Relaxed structures from a DFT study of MoH2(EtCp) adsorbed on Mo(110)

They can include metastable forms and reference structures, such as a clean host or a free molecule. Learned potentials proposed many of the starting structures, and made any amorphous part.

A slab (C7H11Mo65), relaxed in rev-vdW-DF2 with the first 32 atoms held:
83
Lattice="10.9074 0 0 -3.6358 10.2836 0 0 0 25" pbc="T T F"
Mo 0 0 6
Mo 2.727 0 6
Mo 5.454 0 6
Mo 8.181 0 6
Mo -0.909 2.571 6
Mo 1.818 2.571 6
Mo 4.545 2.571 6
Mo 7.272 2.571 6
Mo -1.818 5.142 6
Mo 0.909 5.142 6
Mo 3.636 5.142 6
Mo 6.363 5.142 6
Mo -2.727 7.713 6
Mo 0 7.713 6
Mo 2.727 7.713 6
Mo 5.454 7.713 6
Mo 0.909 1.285 8.226
Mo 3.636 1.285 8.226
Mo 6.363 1.285 8.226
Mo 9.089 1.285 8.226
Mo 0 3.856 8.226
Mo 2.727 3.856 8.226
Mo 5.454 3.856 8.226
Mo 8.181 3.856 8.226
Mo -0.909 6.427 8.226
Mo 1.818 6.427 8.226
Mo 4.545 6.427 8.226
Mo 7.272 6.427 8.226
Mo -1.818 8.998 8.226
Mo 0.909 8.998 8.226
Mo 3.636 8.998 8.226
Mo 6.363 8.998 8.226
Mo 0.923 5.16 10.448
Mo 4.533 10.264 10.447
Mo 2.719 0.006 10.457
Mo 5.447 0.004 10.465
Mo 1.817 2.58 10.467
Mo 4.544 2.57 10.452
Mo 7.271 2.563 10.463
Mo 9.991 2.575 10.471
Mo -1.81 5.144 10.464
Mo 3.643 5.141 10.466
Mo 6.371 5.136 10.461
Mo -2.725 7.713 10.452
Mo -0.005 7.719 10.466
Mo 2.728 7.714 10.47
Mo 5.457 7.706 10.465
Mo 7.263 10.28 10.466
Mo 3.615 1.289 12.61
Mo 6.328 1.291 12.608
Mo 9.031 1.252 12.638
Mo 0.015 3.926 12.643
Mo 2.773 3.858 12.6
Mo 5.465 3.853 12.598
Mo 1.821 6.438 12.591
Mo 4.54 6.429 12.608
Mo 7.282 6.416 12.599
Mo -0.921 6.459 12.609
Mo -1.828 9.014 12.612
Mo 0.908 8.998 12.603
Mo 3.63 8.99 12.59
Mo 6.376 8.955 12.596
Mo 0.942 1.261 12.664
Mo 8.177 3.857 12.709
H 10.301 0.893 14.1
H 0.782 2.86 14.1
Mo 9.836 2.685 14.579
H 6.477 1.637 15.267
H 7.424 4.29 15.568
H 4.353 9.878 15.573
C 8.267 3.708 15.943
C 7.014 1.431 16.22
H -1.034 5.263 16.2
H 2.725 9.646 16.25
C 8.225 2.314 16.293
C -1.361 4.234 16.32
C 3.655 10.222 16.355
C 9.503 1.991 16.849
C -0.601 3.163 16.87
H 6.308 1.749 17.01
H 9.82 1.003 17.175
H 0.431 3.22 17.208
H 4.093 9.979 17.336

A slab (C7H11Mo65), relaxed in rev-vdW-DF2 with the first 32 atoms held:
83
Lattice="10.9074 0 0 -3.6358 10.2836 0 0 0 25" pbc="T T F"
Mo 0 0 6
Mo 2.727 0 6
Mo 5.454 0 6
Mo 8.181 0 6
Mo -0.909 2.571 6
Mo 1.818 2.571 6
Mo 4.545 2.571 6
Mo 7.272 2.571 6
Mo -1.818 5.142 6
Mo 0.909 5.142 6
Mo 3.636 5.142 6
Mo 6.363 5.142 6
Mo -2.727 7.713 6
Mo 0 7.713 6
Mo 2.727 7.713 6
Mo 5.454 7.713 6
Mo 0.909 1.285 8.226
Mo 3.636 1.285 8.226
Mo 6.363 1.285 8.226
Mo 9.089 1.285 8.226
Mo 0 3.856 8.226
Mo 2.727 3.856 8.226
Mo 5.454 3.856 8.226
Mo 8.181 3.856 8.226
Mo -0.909 6.427 8.226
Mo 1.818 6.427 8.226
Mo 4.545 6.427 8.226
Mo 7.272 6.427 8.226
Mo -1.818 8.998 8.226
Mo 0.909 8.998 8.226
Mo 3.636 8.998 8.226
Mo 6.363 8.998 8.226
Mo 7.26 2.55 10.441
Mo 0.012 7.731 10.445
Mo 2.719 0.006 10.466
Mo 10.905 0.002 10.453
Mo 1.81 2.576 10.459
Mo 4.535 2.572 10.462
Mo 9.991 2.563 10.461
Mo -1.813 5.148 10.474
Mo 3.637 5.141 10.452
Mo 6.358 5.134 10.456
Mo 0.904 5.154 10.475
Mo -2.713 7.712 10.472
Mo 2.736 7.711 10.469
Mo 5.462 7.705 10.458
Mo 1.815 10.282 10.469
Mo 4.55 10.276 10.466
Mo 9.101 1.247 12.629
Mo 0.901 1.318 12.607
Mo 3.636 1.285 12.607
Mo 6.348 1.284 12.576
Mo 8.155 3.821 12.604
Mo 2.729 3.86 12.607
Mo 5.422 3.857 12.604
Mo 1.855 6.429 12.598
Mo 4.58 6.423 12.612
Mo -1.829 9.036 12.598
Mo 0.915 9.008 12.589
Mo 3.633 8.994 12.602
Mo 6.367 8.991 12.602
Mo 0.034 3.84 12.674
Mo 7.244 6.45 12.672
Mo -0.881 6.471 12.693
H -0.082 5.36 14.102
H -2.197 6.832 14.109
Mo 9.023 5.022 14.602
H 8.381 1.429 14.879
H 10.032 1.518 15.572
H 6.56 3.435 15.702
C 8.967 1.697 15.798
C 7.508 3.852 16.037
C 8.75 3.145 16.099
C 7.712 5.176 16.526
C -1.185 4.049 16.623
H 6.953 5.949 16.608
H 5.029 9.997 16.634
H -0.134 3.813 16.784
C 8.494 0.763 16.917
C -1.821 5.296 16.906
H 7.42 0.896 17.111
H -1.344 6.182 17.317
H 9.039 0.965 17.851

A slab (C7H11Mo65), relaxed in rev-vdW-DF2 with the first 32 atoms held:
83
Lattice="10.9074 0 0 -3.6358 10.2836 0 0 0 25" pbc="T T F"
Mo 0 0 6
Mo 2.727 0 6
Mo 5.454 0 6
Mo 8.181 0 6
Mo -0.909 2.571 6
Mo 1.818 2.571 6
Mo 4.545 2.571 6
Mo 7.272 2.571 6
Mo -1.818 5.142 6
Mo 0.909 5.142 6
Mo 3.636 5.142 6
Mo 6.363 5.142 6
Mo -2.727 7.713 6
Mo 0 7.713 6
Mo 2.727 7.713 6
Mo 5.454 7.713 6
Mo 0.909 1.285 8.226
Mo 3.636 1.285 8.226
Mo 6.363 1.285 8.226
Mo 9.089 1.285 8.226
Mo 0 3.856 8.226
Mo 2.727 3.856 8.226
Mo 5.454 3.856 8.226
Mo 8.181 3.856 8.226
Mo -0.909 6.427 8.226
Mo 1.818 6.427 8.226
Mo 4.545 6.427 8.226
Mo 7.272 6.427 8.226
Mo -1.818 8.998 8.226
Mo 0.909 8.998 8.226
Mo 3.636 8.998 8.226
Mo 6.363 8.998 8.226
Mo 1.805 2.552 10.441
Mo 5.466 7.73 10.445
Mo 5.454 0.001 10.453
Mo 8.174 0.006 10.467
Mo 4.537 2.564 10.459
Mo 7.262 2.576 10.46
Mo 9.99 2.572 10.464
Mo -1.818 5.14 10.452
Mo 0.905 5.133 10.458
Mo 3.639 5.148 10.474
Mo 6.358 5.155 10.472
Mo -2.719 7.709 10.468
Mo 0.008 7.706 10.459
Mo 2.741 7.711 10.472
Mo -0.905 10.276 10.465
Mo 7.27 10.282 10.469
Mo 3.642 1.249 12.606
Mo 0.903 1.285 12.585
Mo 6.351 1.318 12.611
Mo 9.094 1.284 12.604
Mo 2.701 3.814 12.617
Mo -0.034 3.857 12.603
Mo 8.18 3.861 12.607
Mo -0.876 6.424 12.612
Mo 7.312 6.43 12.596
Mo -1.82 8.999 12.604
Mo 0.913 8.995 12.605
Mo 3.624 9.033 12.597
Mo 6.371 9.008 12.588
Mo 5.479 3.844 12.67
Mo 1.788 6.446 12.675
Mo 4.577 6.472 12.69
H 5.354 5.354 14.113
H 3.264 6.868 14.094
Mo 3.54 5.06 14.605
H 3.504 1.458 15.184
H 5.925 2.223 15.525
H 1.273 3.203 15.667
C 2.111 3.798 16.026
H 5.616 0.583 16.14
C 3.869 1.871 16.152
C 5.369 1.645 16.285
C 3.431 3.302 16.272
H 1.185 5.82 16.348
C 2.059 5.176 16.397
C 4.196 4.395 16.782
H 3.334 1.282 16.92
C 3.357 5.542 16.876
H 5.251 4.359 17.046
H 3.659 6.527 17.224
H 5.738 1.948 17.276

A slab (C7H11Mo65), relaxed in rev-vdW-DF2 with the first 32 atoms held:
83
Lattice="10.9074 0 0 -3.6358 10.2836 0 0 0 25" pbc="T T F"
Mo 0 0 6
Mo 2.727 0 6
Mo 5.454 0 6
Mo 8.181 0 6
Mo -0.909 2.571 6
Mo 1.818 2.571 6
Mo 4.545 2.571 6
Mo 7.272 2.571 6
Mo -1.818 5.142 6
Mo 0.909 5.142 6
Mo 3.636 5.142 6
Mo 6.363 5.142 6
Mo -2.727 7.713 6
Mo 0 7.713 6
Mo 2.727 7.713 6
Mo 5.454 7.713 6
Mo 0.909 1.285 8.226
Mo 3.636 1.285 8.226
Mo 6.363 1.285 8.226
Mo 9.089 1.285 8.226
Mo 0 3.856 8.226
Mo 2.727 3.856 8.226
Mo 5.454 3.856 8.226
Mo 8.181 3.856 8.226
Mo -0.909 6.427 8.226
Mo 1.818 6.427 8.226
Mo 4.545 6.427 8.226
Mo 7.272 6.427 8.226
Mo -1.818 8.998 8.226
Mo 0.909 8.998 8.226
Mo 3.636 8.998 8.226
Mo 6.363 8.998 8.226
Mo -1.806 5.16 10.445
Mo 1.805 10.265 10.441
Mo 2.718 0.001 10.465
Mo 10.899 0.006 10.459
Mo 1.819 2.571 10.453
Mo 4.541 2.562 10.459
Mo 7.276 2.576 10.474
Mo 9.992 2.584 10.472
Mo 0.917 5.137 10.467
Mo 3.643 5.135 10.461
Mo 6.376 5.141 10.473
Mo -0.001 7.71 10.469
Mo 2.731 7.705 10.464
Mo 5.452 7.712 10.452
Mo 8.175 7.72 10.468
Mo 4.538 10.276 10.457
Mo 6.332 1.247 12.616
Mo 0.905 1.289 12.605
Mo 3.6 1.279 12.607
Mo 0.037 3.857 12.597
Mo 2.761 3.855 12.611
Mo -0.902 6.438 12.588
Mo 1.816 6.431 12.604
Mo 4.55 6.428 12.607
Mo 7.26 6.466 12.596
Mo -1.817 8.997 12.604
Mo 0.91 8.992 12.585
Mo 3.647 8.967 12.603
Mo 6.348 9.028 12.612
Mo 9.117 1.264 12.674
Mo 5.433 3.876 12.671
Mo 8.212 3.902 12.69
H 9.024 2.796 14.094
H 6.898 4.26 14.113
Mo 7.227 2.453 14.605
H 3.861 1.171 15.17
H 3.727 3.703 15.54
H 2.64 9.964 15.672
C 6.539 0.675 16.028
C 4.118 1.647 16.144
H 2.299 2.831 16.142
C 5.611 1.739 16.269
C 3.379 2.971 16.291
H 8.756 0.517 16.358
C 7.846 1.111 16.402
C 6.365 2.839 16.776
H 3.752 0.93 16.903
C 7.734 2.456 16.876
H 5.962 3.815 17.036
H 8.55 3.084 17.225
H 3.532 3.41 17.288

A slab (C7H11Mo65), relaxed in rev-vdW-DF2 with the first 32 atoms held:
83
Lattice="10.9074 0 0 -3.6358 10.2836 0 0 0 25" pbc="T T F"
Mo 0 0 6
Mo 2.727 0 6
Mo 5.454 0 6
Mo 8.181 0 6
Mo -0.909 2.571 6
Mo 1.818 2.571 6
Mo 4.545 2.571 6
Mo 7.272 2.571 6
Mo -1.818 5.142 6
Mo 0.909 5.142 6
Mo 3.636 5.142 6
Mo 6.363 5.142 6
Mo -2.727 7.713 6
Mo 0 7.713 6
Mo 2.727 7.713 6
Mo 5.454 7.713 6
Mo 0.909 1.285 8.226
Mo 3.636 1.285 8.226
Mo 6.363 1.285 8.226
Mo 9.089 1.285 8.226
Mo 0 3.856 8.226
Mo 2.727 3.856 8.226
Mo 5.454 3.856 8.226
Mo 8.181 3.856 8.226
Mo -0.909 6.427 8.226
Mo 1.818 6.427 8.226
Mo 4.545 6.427 8.226
Mo 7.272 6.427 8.226
Mo -1.818 8.998 8.226
Mo 0.909 8.998 8.226
Mo 3.636 8.998 8.226
Mo 6.363 8.998 8.226
Mo 0.925 5.165 10.437
Mo 4.531 10.261 10.445
Mo 2.715 0.005 10.465
Mo 10.9 0.005 10.47
Mo 1.811 2.575 10.465
Mo 4.543 2.569 10.454
Mo 7.268 2.555 10.466
Mo 9.99 2.57 10.468
Mo -1.803 5.144 10.463
Mo 3.645 5.136 10.462
Mo 6.374 5.134 10.456
Mo -2.726 7.713 10.458
Mo -0.003 7.718 10.472
Mo 2.726 7.712 10.469
Mo 5.459 7.71 10.463
Mo 1.815 10.281 10.47
Mo 9.065 1.237 12.645
Mo 3.604 1.288 12.587
Mo 6.338 1.269 12.601
Mo 5.465 3.845 12.608
Mo 0.088 3.923 12.62
Mo 2.78 3.858 12.606
Mo -0.938 6.446 12.625
Mo 1.843 6.449 12.58
Mo 4.545 6.434 12.604
Mo 7.274 6.412 12.598
Mo -1.833 9 12.594
Mo 0.9 8.993 12.61
Mo 3.643 9.001 12.601
Mo 6.359 8.975 12.601
Mo 0.865 1.314 12.689
Mo 8.108 3.843 12.703
H -0.676 4.623 14.193
Mo -0.957 2.75 14.603
H 8.235 3.393 14.556
H 1.431 0.829 15.186
H 2.535 3.38 15.281
C 0.622 1.393 15.669
H 1.142 5.466 15.744
H 6.224 10.168 15.749
C 10.236 0.87 16.007
C 0.755 2.702 16.24
C 2.006 3.531 16.247
C 1.801 5.021 16.506
H 2.763 5.551 16.469
C 9.556 1.868 16.754
C -0.485 2.993 16.895
H 2.687 3.113 17.012
H 8.536 1.801 17.127
H -0.731 3.921 17.406
H 1.355 5.203 17.495
